Relaxed structures from a DFT study of V5Si3 (I4/mcm)

They can include metastable forms and reference structures, such as a clean host or a free molecule. Learned potentials proposed many of the starting structures, and made any amorphous part.

A crystal (V5Si3), relaxed in rev-vdW-DF2:
{"group": "I4/mcm", "cell": {"a": 9.366, "c": 4.708}, "sites": [["Si", "4a", 0, 0, 0.25], ["Si", "8h", 0.1658, 0.3342, 0.5], ["V", "4b", 0, 0.5, 0.25], ["V", "16k", 0.0748, 0.2251, 0]]}
